Relaxed structures from a DFT study of these cases:
- HfCl4 adsorbed on amorphous InGaZnO4 with 6.9 OH per nm²
- the reaction HfCl4 → HfCl3* + Cl* on amorphous InGaZnO4 with 6.9 OH per nm²
- the reaction O-H* + HfCl4 → O-HfCl3* + HCl on amorphous InGaZnO4 with 6.9 OH per nm²

They can include metastable forms and reference structures, such as a clean host or a free molecule. Learned potentials proposed many of the starting structures, and made any amorphous part.

A slab (Cl4Ga12H14HfIn12O55Zn12), relaxed in r2SCAN+rVV10 with the first 49 atoms held:
110
Lattice="10.829 0 0 0.3179 10.7511 0 0 0 30" pbc="T T F"
H 6.159 1.301 6.038
H 9.985 6.903 6
O 6.706 1.677 6.732
H 1.832 8.44 6.737
O 10.09 6.826 6.95
O 8.868 9.608 7.05
H 6.772 5.285 7.134
O 2.513 8.651 7.381
H 3.297 10.146 7.561
Zn 3.717 7.121 7.902
Zn 6.086 3.032 8.03
O 6.423 4.947 7.963
O 2.601 5.678 8.016
In 7.698 0.346 8.124
Zn 0.766 6.134 8.088
Ga 9.493 8.29 8.071
O 3.888 10.652 8.162
O 5.386 7.717 8.442
O 4.489 2.702 9.114
O 0.259 7.92 9.051
O 1.716 3.176 9.243
Zn 1.709 9.127 9.236
Ga 4.83 9.322 9.173
O 7.258 2.042 9.269
In 2.622 1.39 9.402
H 9.552 5.044 9.396
O 10.501 5.272 9.447
O 8.415 7.617 9.45
O 6.345 10.305 9.376
In 3.377 4.463 9.578
In 6.727 6.307 9.645
O 9.246 10.39 9.787
O 0.994 0.127 9.881
O 3.435 8.628 10.243
In 5.629 1.426 10.6
O 8.09 4.944 10.619
O 4.987 5.459 10.582
Ga 10.218 0.599 10.681
O 9.913 2.411 10.734
Zn 8.079 2.971 10.749
In 10.23 7.105 10.838
In 7.68 9.351 10.783
In 0.573 3.853 10.89
O 3.678 0.929 11.12
O 2.184 5.177 11.183
Zn 4.381 7.154 11.381
O 6.286 7.765 11.385
O 6.467 2.804 11.964
Zn 2.419 8.978 11.968
O 6.702 0.162 11.934
O 0.576 8.501 11.896
O 1.534 2.355 12.239
O 10.404 5.525 12.209
Zn 5.684 4.596 12.287
Ga 8.669 4.987 12.438
O 8.802 8.292 12.362
O 10.016 0.344 12.531
Ga 2.914 1.233 12.842
O 3.289 7.371 12.899
Ga 10.233 9.319 13.067
O 8.878 3.293 13.19
O 7.146 5.714 13.174
Ga 7.181 7.569 13.188
In 2.29 5.469 13.259
O 2.9 10.17 13.365
In 10.712 2.183 13.527
In 6.578 1.326 13.572
O 4.2 4.554 13.604
O 5.993 8.838 13.813
O 4.422 1.607 13.947
Zn 4.143 8.673 14.073
O 0.967 4.176 14.509
O 1.293 6.766 14.731
O 1.51 1.385 14.756
Ga 4.714 3.276 14.777
O 10.628 9.638 14.831
Zn 1.687 10.255 14.915
O 6.567 3.012 14.987
Ga 8.366 3.465 15.008
O 7.329 0.135 15.114
O 7.925 7.854 15.068
H 4.26 0.214 15.236
O 9.127 5.096 15.338
H 1.995 7.085 15.322
Ga 6.773 9.314 15.421
O 9.639 2.176 15.471
Ga 10.96 5.553 15.636
Zn 9.128 0.329 15.71
O 4.658 10.087 15.671
In 1.475 2.855 16.149
Cl 4.18 7.126 16.075
O 3.623 3.233 16.303
Ga 8.407 6.572 16.274
Zn 10.883 8.672 16.611
O 1.969 9.319 16.626
O 10.183 6.951 16.745
H 4.016 2.717 17.025
O 0.9 4.611 17.121
O 7.284 5.77 17.406
Hf 3.734 9.262 17.364
O 10.138 10.359 17.421
H 0.072 0.91 17.689
H 6.583 6.343 17.729
Cl 6.539 9.073 17.688
O 0.741 1.636 17.847
H 0.449 4.675 17.968
H 9.482 10.265 18.119
H 1.503 1.208 18.285
Cl 3.587 0.735 18.416
Cl 3.439 8.086 19.394

A slab (Cl4Ga12H14HfIn12O55Zn12), relaxed in r2SCAN+rVV10 with the first 49 atoms held:
110
Lattice="10.829 0 0 0.3179 10.7511 0 0 0 30" pbc="T T F"
H 6.159 1.301 6.038
H 9.985 6.903 6
O 6.706 1.677 6.732
H 1.832 8.44 6.737
O 10.09 6.826 6.95
O 8.868 9.608 7.05
H 6.772 5.285 7.134
O 2.513 8.651 7.381
H 3.297 10.146 7.561
Zn 3.717 7.121 7.902
Zn 6.086 3.032 8.03
O 6.423 4.947 7.963
O 2.601 5.678 8.016
In 7.698 0.346 8.124
Zn 0.766 6.134 8.088
Ga 9.493 8.29 8.071
O 3.888 10.652 8.162
O 5.386 7.717 8.442
O 4.489 2.702 9.114
O 0.259 7.92 9.051
O 1.716 3.176 9.243
Zn 1.709 9.127 9.236
Ga 4.83 9.322 9.173
O 7.258 2.042 9.269
In 2.622 1.39 9.402
H 9.552 5.044 9.396
O 10.501 5.272 9.447
O 8.415 7.617 9.45
O 6.345 10.305 9.376
In 3.377 4.463 9.578
In 6.727 6.307 9.645
O 9.246 10.39 9.787
O 0.994 0.127 9.881
O 3.435 8.628 10.243
In 5.629 1.426 10.6
O 8.09 4.944 10.619
O 4.987 5.459 10.582
Ga 10.218 0.599 10.681
O 9.913 2.411 10.734
Zn 8.079 2.971 10.749
In 10.23 7.105 10.838
In 7.68 9.351 10.783
In 0.573 3.853 10.89
O 3.678 0.929 11.12
O 2.184 5.177 11.183
Zn 4.381 7.154 11.381
O 6.286 7.765 11.385
O 6.467 2.804 11.964
Zn 2.419 8.978 11.968
O 6.636 0.116 11.948
O 0.599 8.401 12.017
O 1.529 2.373 12.119
O 10.391 5.538 12.219
Zn 5.697 4.582 12.277
Ga 8.662 4.99 12.428
O 8.803 8.332 12.367
O 10.03 0.306 12.535
Ga 2.887 1.235 12.848
O 3.311 7.334 12.908
Ga 10.26 9.315 13.13
O 8.899 3.298 13.163
O 7.157 5.72 13.189
Ga 7.178 7.574 13.171
In 2.355 5.403 13.257
O 2.991 10.149 13.319
In 10.734 2.175 13.437
In 6.506 1.247 13.602
O 4.277 4.615 13.639
O 4.431 1.676 13.855
Zn 4.169 8.723 13.993
O 6.016 8.76 14.044
H 0.903 7.327 14.299
O 1.64 1.376 14.46
O 0.995 4.085 14.507
Ga 4.705 3.252 14.765
O 1.386 6.649 14.797
O 10.845 9.507 14.903
O 6.563 2.951 15.018
Ga 8.364 3.322 14.959
O 8.161 7.768 14.979
O 7.475 0.085 15.053
Zn 1.863 10.309 15.085
O 9.693 2.088 15.385
O 9.096 4.895 15.509
H 2.512 7.832 15.536
Ga 7.113 9.221 15.49
Ga 0.191 5.342 15.673
O 3.032 8.66 15.698
Zn 9.31 0.293 15.838
In 1.5 2.574 16.104
O 3.554 3.302 16.239
Ga 8.536 6.494 16.229
H 3.552 4.169 16.675
O 10.289 6.731 16.738
Zn 10.773 8.548 16.69
Cl 3.99 0.296 16.929
O 0.793 0.727 16.87
O 6.089 8.652 16.975
O 0.915 4.31 17.136
O 9.183 9.635 17.134
Cl 4.103 6.277 17.324
H 6.566 7.784 17.31
H 6.633 5.865 17.579
O 7.312 6.549 17.58
Hf 4.121 8.725 17.552
H 1.102 0.395 17.721
H 0.512 4.418 18.002
H 9.027 9.866 18.054
Cl 1.596 8.749 18.32
Cl 4.552 8.846 19.857

A slab (Cl4Ga12H14HfIn12O55Zn12), relaxed in r2SCAN+rVV10 with the first 49 atoms held:
110
Lattice="10.829 0 0 0.3179 10.7511 0 0 0 30" pbc="T T F"
H 6.159 1.301 6.038
H 9.985 6.903 6
O 6.706 1.677 6.732
H 1.832 8.44 6.737
O 10.09 6.826 6.95
O 8.868 9.608 7.05
H 6.772 5.285 7.134
O 2.513 8.651 7.381
H 3.297 10.146 7.561
Zn 3.717 7.121 7.902
Zn 6.086 3.032 8.03
O 6.423 4.947 7.963
O 2.601 5.678 8.016
In 7.698 0.346 8.124
Zn 0.766 6.134 8.088
Ga 9.493 8.29 8.071
O 3.888 10.652 8.162
O 5.386 7.717 8.442
O 4.489 2.702 9.114
O 0.259 7.92 9.051
O 1.716 3.176 9.243
Zn 1.709 9.127 9.236
Ga 4.83 9.322 9.173
O 7.258 2.042 9.269
In 2.622 1.39 9.402
H 9.552 5.044 9.396
O 10.501 5.272 9.447
O 8.415 7.617 9.45
O 6.345 10.305 9.376
In 3.377 4.463 9.578
In 6.727 6.307 9.645
O 9.246 10.39 9.787
O 0.994 0.127 9.881
O 3.435 8.628 10.243
In 5.629 1.426 10.6
O 8.09 4.944 10.619
O 4.987 5.459 10.582
Ga 10.218 0.599 10.681
O 9.913 2.411 10.734
Zn 8.079 2.971 10.749
In 10.23 7.105 10.838
In 7.68 9.351 10.783
In 0.573 3.853 10.89
O 3.678 0.929 11.12
O 2.184 5.177 11.183
Zn 4.381 7.154 11.381
O 6.286 7.765 11.385
O 6.467 2.804 11.964
Zn 2.419 8.978 11.968
O 0.563 8.509 11.88
O 6.597 0.084 11.971
O 1.533 2.362 12.136
O 10.399 5.542 12.211
Zn 5.673 4.568 12.276
Ga 8.673 4.99 12.429
O 8.76 8.327 12.442
O 9.962 0.35 12.519
Ga 2.89 1.197 12.864
O 3.301 7.317 12.901
Ga 7.109 7.552 13.096
Ga 10.269 9.345 13.071
O 8.92 3.327 13.204
O 7.176 5.724 13.211
In 2.3 5.426 13.267
O 3.041 10.115 13.323
In 10.744 2.174 13.467
In 6.491 1.224 13.619
O 4.226 4.557 13.595
O 4.422 1.657 13.907
O 5.998 8.591 14.147
Zn 4.083 8.592 14.165
O 1.609 1.334 14.478
O 0.968 4.037 14.553
Ga 4.741 3.27 14.767
O 1.278 6.577 14.771
O 10.77 9.637 14.821
O 6.59 2.921 15.001
Ga 8.381 3.327 14.993
O 7.374 0.029 15.13
H 1.814 7.296 15.185
Zn 1.864 10.293 15.154
O 9.694 2.075 15.423
O 8.332 7.824 15.369
Ga 7.055 9.136 15.547
O 9.099 4.869 15.641
O 2.79 8.652 15.651
Zn 9.197 0.314 15.817
Ga 0.237 5.328 15.76
In 1.608 2.577 16.105
Cl 5.361 6.198 16.116
Zn 10.312 8.405 16.196
O 3.69 3.18 16.312
Ga 8.533 6.383 16.473
H 3.086 8.559 16.571
H 3.842 3.896 16.947
O 10.34 6.681 16.92
O 1.327 0.7 17.024
O 1.005 4.278 17.184
O 6.227 8.918 17.223
O 9.52 9.84 17.316
H 1.818 0.468 17.819
H 6.507 9.614 17.832
H 0.682 4.387 18.082
O 7.576 6.378 18.063
H 10.047 10.138 18.063
Hf 5.563 7.146 18.378
Cl 3.442 8.258 18.659
H 8.16 6.589 18.803
Cl 4.81 5.098 19.319
Cl 6.609 8.16 20.267

A slab (Cl4Ga12H14HfIn12O55Zn12), relaxed in r2SCAN+rVV10 with the first 49 atoms held:
110
Lattice="10.829 0 0 0.3179 10.7511 0 0 0 30" pbc="T T F"
H 6.159 1.301 6.038
H 9.985 6.903 6
O 6.706 1.677 6.732
H 1.832 8.44 6.737
O 10.09 6.826 6.95
O 8.868 9.608 7.05
H 6.772 5.285 7.134
O 2.513 8.651 7.381
H 3.297 10.146 7.561
Zn 3.717 7.121 7.902
Zn 6.086 3.032 8.03
O 6.423 4.947 7.963
O 2.601 5.678 8.016
In 7.698 0.346 8.124
Zn 0.766 6.134 8.088
Ga 9.493 8.29 8.071
O 3.888 10.652 8.162
O 5.386 7.717 8.442
O 4.489 2.702 9.114
O 0.259 7.92 9.051
O 1.716 3.176 9.243
Zn 1.709 9.127 9.236
Ga 4.83 9.322 9.173
O 7.258 2.042 9.269
In 2.622 1.39 9.402
H 9.552 5.044 9.396
O 10.501 5.272 9.447
O 8.415 7.617 9.45
O 6.345 10.305 9.376
In 3.377 4.463 9.578
In 6.727 6.307 9.645
O 9.246 10.39 9.787
O 0.994 0.127 9.881
O 3.435 8.628 10.243
In 5.629 1.426 10.6
O 8.09 4.944 10.619
O 4.987 5.459 10.582
Ga 10.218 0.599 10.681
O 9.913 2.411 10.734
Zn 8.079 2.971 10.749
In 10.23 7.105 10.838
In 7.68 9.351 10.783
In 0.573 3.853 10.89
O 3.678 0.929 11.12
O 2.184 5.177 11.183
Zn 4.381 7.154 11.381
O 6.286 7.765 11.385
O 6.467 2.804 11.964
Zn 2.419 8.978 11.968
O 6.643 0.116 11.95
O 0.595 8.402 12.022
O 1.526 2.373 12.119
O 10.397 5.543 12.219
Zn 5.702 4.582 12.27
Ga 8.668 4.994 12.427
O 8.796 8.335 12.379
O 10.029 0.309 12.536
Ga 2.887 1.236 12.85
O 3.303 7.33 12.905
Ga 10.259 9.32 13.131
O 8.91 3.305 13.153
O 7.16 5.719 13.186
Ga 7.167 7.572 13.168
In 2.354 5.4 13.254
O 2.969 10.152 13.326
In 10.74 2.175 13.451
In 6.507 1.236 13.609
O 4.281 4.62 13.633
O 4.434 1.679 13.854
Zn 4.132 8.72 14.01
O 5.981 8.746 14.027
H 0.876 7.309 14.273
O 1.659 1.396 14.464
O 1.007 4.08 14.514
Ga 4.734 3.259 14.749
O 1.371 6.65 14.785
Ga 8.372 3.339 14.949
O 10.822 9.525 14.911
O 6.58 2.947 14.998
O 8.119 7.767 15
O 7.403 0.06 15.101
Zn 1.84 10.336 15.104
O 9.662 2.071 15.367
O 9.128 4.916 15.469
H 2.457 7.837 15.532
Ga 7.032 9.192 15.499
Ga 0.199 5.339 15.683
O 2.984 8.659 15.711
Zn 9.247 0.292 15.835
In 1.578 2.606 16.106
Ga 8.558 6.498 16.221
O 3.627 3.317 16.255
H 3.676 4.185 16.688
O 10.306 6.748 16.749
Zn 10.761 8.573 16.699
Cl 4.01 0.26 16.946
O 0.849 0.768 16.863
O 5.984 8.529 16.939
O 0.809 4.26 17.169
O 9.199 9.672 17.183
H 6.449 7.653 17.254
Cl 3.799 6.262 17.475
O 7.221 6.424 17.459
Hf 4.044 8.697 17.581
H 1.133 0.449 17.727
H 1.243 4.717 17.897
H 9.111 9.946 18.101
H 7.479 6.204 18.358
Cl 1.544 8.842 18.372
Cl 4.565 8.841 19.875

A slab (Cl4Ga12H14HfIn12O55Zn12), relaxed in r2SCAN+rVV10 with the first 49 atoms held:
110
Lattice="10.829 0 0 0.3179 10.7511 0 0 0 30" pbc="T T F"
H 6.159 1.301 6.038
H 9.985 6.903 6
O 6.706 1.677 6.732
H 1.832 8.44 6.737
O 10.09 6.826 6.95
O 8.868 9.608 7.05
H 6.772 5.285 7.134
O 2.513 8.651 7.381
H 3.297 10.146 7.561
Zn 3.717 7.121 7.902
Zn 6.086 3.032 8.03
O 6.423 4.947 7.963
O 2.601 5.678 8.016
In 7.698 0.346 8.124
Zn 0.766 6.134 8.088
Ga 9.493 8.29 8.071
O 3.888 10.652 8.162
O 5.386 7.717 8.442
O 4.489 2.702 9.114
O 0.259 7.92 9.051
O 1.716 3.176 9.243
Zn 1.709 9.127 9.236
Ga 4.83 9.322 9.173
O 7.258 2.042 9.269
In 2.622 1.39 9.402
H 9.552 5.044 9.396
O 10.501 5.272 9.447
O 8.415 7.617 9.45
O 6.345 10.305 9.376
In 3.377 4.463 9.578
In 6.727 6.307 9.645
O 9.246 10.39 9.787
O 0.994 0.127 9.881
O 3.435 8.628 10.243
In 5.629 1.426 10.6
O 8.09 4.944 10.619
O 4.987 5.459 10.582
Ga 10.218 0.599 10.681
O 9.913 2.411 10.734
Zn 8.079 2.971 10.749
In 10.23 7.105 10.838
In 7.68 9.351 10.783
In 0.573 3.853 10.89
O 3.678 0.929 11.12
O 2.184 5.177 11.183
Zn 4.381 7.154 11.381
O 6.286 7.765 11.385
O 6.467 2.804 11.964
Zn 2.419 8.978 11.968
O 0.558 8.517 11.874
O 6.588 0.071 11.99
O 1.527 2.352 12.114
O 10.394 5.538 12.202
Zn 5.665 4.561 12.291
Ga 8.676 4.981 12.434
O 9.952 0.347 12.518
O 8.757 8.324 12.451
Ga 2.887 1.191 12.86
O 3.31 7.316 12.904
Ga 7.111 7.539 13.062
Ga 10.278 9.342 13.085
O 8.918 3.321 13.207
O 7.182 5.715 13.24
In 2.316 5.424 13.274
O 3.051 10.112 13.313
In 10.752 2.174 13.465
In 6.522 1.25 13.62
O 4.278 4.611 13.68
O 4.444 1.652 13.87
O 5.982 8.409 14.219
Zn 4.065 8.613 14.169
O 1.646 1.358 14.457
O 1.007 4.049 14.538
O 1.212 6.625 14.675
Ga 4.72 3.227 14.78
O 10.757 9.668 14.828
O 6.6 2.951 14.994
Ga 8.403 3.365 15.012
H 1.756 7.313 15.116
O 7.287 0.03 15.194
Zn 1.827 10.348 15.198
O 9.683 2.067 15.411
O 8.436 7.957 15.515
O 9.147 4.912 15.613
Ga 7.023 9.102 15.569
Ga 0.243 5.349 15.726
H 6.297 5.855 15.662
O 2.78 8.729 15.659
Zn 9.14 0.296 15.778
In 1.568 2.565 16.121
O 3.676 3.096 16.318
Zn 10.352 8.45 16.269
O 6.665 5.99 16.547
Ga 8.555 6.412 16.538
H 3.073 8.597 16.565
H 3.749 3.889 16.874
Cl 3.674 6.183 16.901
O 10.403 6.689 16.902
O 1.4 0.682 17.013
O 5.968 8.713 17.083
O 0.948 4.259 17.161
O 9.977 10.053 17.376
H 0.633 0.458 17.557
H 5.682 9.459 17.624
H 0.648 4.405 18.062
H 9.383 9.928 18.12
Hf 5.605 6.797 18.189
Cl 8.052 7.038 18.816
Cl 5.485 4.863 19.525
Cl 4.611 8.346 19.69

A slab (Cl4Ga12H14HfIn12O55Zn12), relaxed in r2SCAN+rVV10 with the first 49 atoms held:
110
Lattice="10.829 0 0 0.3179 10.7511 0 0 0 30" pbc="T T F"
H 6.159 1.301 6.038
H 9.985 6.903 6
O 6.706 1.677 6.732
H 1.832 8.44 6.737
O 10.09 6.826 6.95
O 8.868 9.608 7.05
H 6.772 5.285 7.134
O 2.513 8.651 7.381
H 3.297 10.146 7.561
Zn 3.717 7.121 7.902
Zn 6.086 3.032 8.03
O 6.423 4.947 7.963
O 2.601 5.678 8.016
In 7.698 0.346 8.124
Zn 0.766 6.134 8.088
Ga 9.493 8.29 8.071
O 3.888 10.652 8.162
O 5.386 7.717 8.442
O 4.489 2.702 9.114
O 0.259 7.92 9.051
O 1.716 3.176 9.243
Zn 1.709 9.127 9.236
Ga 4.83 9.322 9.173
O 7.258 2.042 9.269
In 2.622 1.39 9.402
H 9.552 5.044 9.396
O 10.501 5.272 9.447
O 8.415 7.617 9.45
O 6.345 10.305 9.376
In 3.377 4.463 9.578
In 6.727 6.307 9.645
O 9.246 10.39 9.787
O 0.994 0.127 9.881
O 3.435 8.628 10.243
In 5.629 1.426 10.6
O 8.09 4.944 10.619
O 4.987 5.459 10.582
Ga 10.218 0.599 10.681
O 9.913 2.411 10.734
Zn 8.079 2.971 10.749
In 10.23 7.105 10.838
In 7.68 9.351 10.783
In 0.573 3.853 10.89
O 3.678 0.929 11.12
O 2.184 5.177 11.183
Zn 4.381 7.154 11.381
O 6.286 7.765 11.385
O 6.467 2.804 11.964
Zn 2.419 8.978 11.968
O 0.561 8.508 11.881
O 6.598 0.079 11.981
O 1.532 2.365 12.129
O 10.403 5.544 12.21
Zn 5.671 4.564 12.28
Ga 8.679 4.988 12.428
O 9.965 0.348 12.523
O 8.755 8.328 12.458
Ga 2.894 1.198 12.868
O 3.301 7.312 12.899
Ga 7.1 7.546 13.078
Ga 10.275 9.343 13.079
O 8.929 3.331 13.206
O 7.184 5.723 13.209
In 2.3 5.42 13.269
O 3.05 10.112 13.32
In 10.758 2.176 13.476
In 6.495 1.223 13.627
O 4.231 4.564 13.606
O 4.433 1.663 13.901
O 5.999 8.549 14.164
Zn 4.079 8.597 14.157
O 1.644 1.343 14.467
O 0.968 4.033 14.563
Ga 4.748 3.272 14.774
O 1.283 6.574 14.771
O 10.764 9.635 14.832
O 6.601 2.912 14.995
Ga 8.389 3.335 14.995
O 7.326 0.025 15.192
H 1.817 7.298 15.179
Zn 1.863 10.307 15.183
O 9.685 2.063 15.414
O 8.369 7.885 15.509
O 2.796 8.647 15.646
Ga 7.023 9.116 15.576
O 9.105 4.875 15.654
Zn 9.175 0.289 15.781
Ga 0.246 5.329 15.772
In 1.607 2.564 16.119
Cl 5.679 6.038 16.14
O 3.69 3.165 16.308
Zn 10.345 8.417 16.253
Ga 8.541 6.372 16.518
H 3.081 8.552 16.569
O 10.363 6.674 16.939
O 1.455 0.67 17.001
H 3.878 3.822 16.995
O 1.002 4.265 17.189
O 6.139 8.862 17.227
O 9.954 10.007 17.371
H 0.738 0.442 17.606
H 5.786 9.667 17.625
H 0.742 4.412 18.102
H 9.348 9.932 18.113
O 7.677 6.434 18.167
Hf 5.622 7.051 18.416
Cl 3.464 8.087 18.62
H 8.269 6.665 18.893
Cl 4.854 4.966 19.262
Cl 6.538 8.045 20.371

A slab (Ga12H14In12O55Zn12), relaxed in r2SCAN+rVV10 with the first 49 atoms held:
105
Lattice="10.829 0 0 0.3179 10.7511 0 0 0 30" pbc="T T F"
H 6.159 1.301 6.038
H 9.985 6.903 6
O 6.706 1.677 6.732
H 1.832 8.44 6.737
O 10.09 6.826 6.95
O 8.868 9.608 7.05
H 6.772 5.285 7.134
O 2.513 8.651 7.381
H 3.297 10.146 7.561
Zn 3.717 7.121 7.902
Zn 6.086 3.032 8.03
O 6.423 4.947 7.963
O 2.601 5.678 8.016
In 7.698 0.346 8.124
Zn 0.766 6.134 8.088
Ga 9.493 8.29 8.071
O 3.888 10.652 8.162
O 5.386 7.717 8.442
O 4.489 2.702 9.114
O 0.259 7.92 9.051
O 1.716 3.176 9.243
Zn 1.709 9.127 9.236
Ga 4.83 9.322 9.173
O 7.258 2.042 9.269
In 2.622 1.39 9.402
H 9.552 5.044 9.396
O 10.501 5.272 9.447
O 8.415 7.617 9.45
O 6.345 10.305 9.376
In 3.377 4.463 9.578
In 6.727 6.307 9.645
O 9.246 10.39 9.787
O 0.994 0.127 9.881
O 3.435 8.628 10.243
In 5.629 1.426 10.6
O 8.09 4.944 10.619
O 4.987 5.459 10.582
Ga 10.218 0.599 10.681
O 9.913 2.411 10.734
Zn 8.079 2.971 10.749
In 10.23 7.105 10.838
In 7.68 9.351 10.783
In 0.573 3.853 10.89
O 3.678 0.929 11.12
O 2.184 5.177 11.183
Zn 4.381 7.154 11.381
O 6.286 7.765 11.385
O 6.467 2.804 11.964
Zn 2.419 8.978 11.968
O 0.564 8.513 11.877
O 6.61 0.103 11.978
O 1.544 2.368 12.23
O 10.389 5.52 12.206
Zn 5.686 4.593 12.282
O 8.754 8.298 12.349
Ga 8.654 4.993 12.439
O 9.971 0.354 12.52
Ga 2.937 1.236 12.828
O 3.279 7.341 12.899
Ga 10.194 9.316 13.026
O 8.883 3.314 13.234
In 2.318 5.423 13.239
O 7.134 5.71 13.184
Ga 7.08 7.57 13.202
O 3.005 10.186 13.277
In 10.71 2.176 13.503
In 6.551 1.302 13.596
O 4.251 4.611 13.649
O 4.428 1.676 13.909
O 5.761 8.615 14.135
Zn 3.862 8.537 14.356
O 0.894 4.069 14.503
O 1.511 1.328 14.705
O 1.384 6.536 14.743
Ga 4.734 3.275 14.774
O 10.658 9.606 14.762
Zn 1.784 10.221 14.82
O 6.582 2.975 15.037
Ga 8.388 3.409 15.047
O 8.066 7.834 14.957
O 7.403 0.076 15.084
H 1.854 7.354 15.112
O 9.669 2.114 15.504
Ga 6.915 9.218 15.45
O 9.108 5.009 15.558
Zn 9.236 0.237 15.682
Ga 0.162 5.456 15.656
O 2.394 8.669 15.741
In 1.465 2.767 16.104
O 3.606 3.253 16.3
Ga 8.518 6.639 16.283
Zn 0.442 8.52 16.334
O 10.321 6.938 16.701
H 3.718 4.029 16.862
O 0.93 4.483 17.174
O 6.37 9.097 17.174
O 10.587 10.241 17.31
H 0.476 0.585 17.603
O 7.289 6.373 17.554
H 6.297 9.957 17.595
H 6.806 7.198 17.705
O 1.198 1.307 17.769
H 2.004 0.822 17.978
H 0.386 4.492 17.967
H 10.087 10.058 18.112

A slab (Ga12H14In12O55Zn12), relaxed in r2SCAN+rVV10 with the first 49 atoms held:
105
Lattice="10.829 0 0 0.3179 10.7511 0 0 0 30" pbc="T T F"
H 6.159 1.301 6.038
H 9.985 6.903 6
O 6.706 1.677 6.732
H 1.832 8.44 6.737
O 10.09 6.826 6.95
O 8.868 9.608 7.05
H 6.772 5.285 7.134
O 2.513 8.651 7.381
H 3.297 10.146 7.561
Zn 3.717 7.121 7.902
Zn 6.086 3.032 8.03
O 6.423 4.947 7.963
O 2.601 5.678 8.016
In 7.698 0.346 8.124
Zn 0.766 6.134 8.088
Ga 9.493 8.29 8.071
O 3.888 10.652 8.162
O 5.386 7.717 8.442
O 4.489 2.702 9.114
O 0.259 7.92 9.051
O 1.716 3.176 9.243
Zn 1.709 9.127 9.236
Ga 4.83 9.322 9.173
O 7.258 2.042 9.269
In 2.622 1.39 9.402
H 9.552 5.044 9.396
O 10.501 5.272 9.447
O 8.415 7.617 9.45
O 6.345 10.305 9.376
In 3.377 4.463 9.578
In 6.727 6.307 9.645
O 9.246 10.39 9.787
O 0.994 0.127 9.881
O 3.435 8.628 10.243
In 5.629 1.426 10.6
O 8.09 4.944 10.619
O 4.987 5.459 10.582
Ga 10.218 0.599 10.681
O 9.913 2.411 10.734
Zn 8.079 2.971 10.749
In 10.23 7.105 10.838
In 7.68 9.351 10.783
In 0.573 3.853 10.89
O 3.678 0.929 11.12
O 2.184 5.177 11.183
Zn 4.381 7.154 11.381
O 6.286 7.765 11.385
O 6.467 2.804 11.964
Zn 2.419 8.978 11.968
O 0.566 8.505 11.876
O 6.58 0.075 11.972
O 1.537 2.36 12.136
O 10.404 5.538 12.212
Zn 5.682 4.579 12.289
Ga 8.682 4.981 12.436
O 8.77 8.316 12.441
O 9.96 0.337 12.519
Ga 2.894 1.199 12.862
O 3.297 7.324 12.902
Ga 7.119 7.548 13.08
Ga 10.282 9.33 13.088
O 8.904 3.298 13.186
O 7.188 5.721 13.214
In 2.309 5.432 13.279
O 3.044 10.117 13.318
In 10.738 2.165 13.447
In 6.533 1.258 13.601
O 4.267 4.618 13.655
O 4.437 1.661 13.888
Zn 4.105 8.616 14.14
O 6.005 8.486 14.181
O 1.601 1.32 14.484
O 0.967 4.077 14.523
Ga 4.743 3.256 14.761
O 10.831 9.597 14.82
O 1.369 6.585 14.857
O 6.602 2.945 15.004
Ga 8.402 3.364 14.995
O 7.423 0.039 15.061
Zn 1.893 10.263 15.137
H 1.886 7.276 15.315
O 9.731 2.114 15.43
O 9.122 4.948 15.518
O 8.368 7.968 15.511
Ga 6.994 9.195 15.576
Ga 0.205 5.374 15.749
Zn 9.209 0.319 15.762
O 2.973 8.74 15.761
In 1.517 2.597 16.078
O 3.638 3.203 16.28
Zn 10.248 8.463 16.303
Ga 8.466 6.391 16.487
H 3.55 8.869 16.526
H 3.72 3.974 16.853
O 10.286 6.684 16.94
O 5.862 9.109 17.001
O 1.332 0.764 17.111
O 0.967 4.302 17.186
O 9.889 10.066 17.379
O 7.031 6.02 17.483
H 6.513 6.827 17.599
H 6.111 9.715 17.704
H 10.709 10.468 17.704
H 1.963 0.623 17.823
H 0.47 4.328 18.008
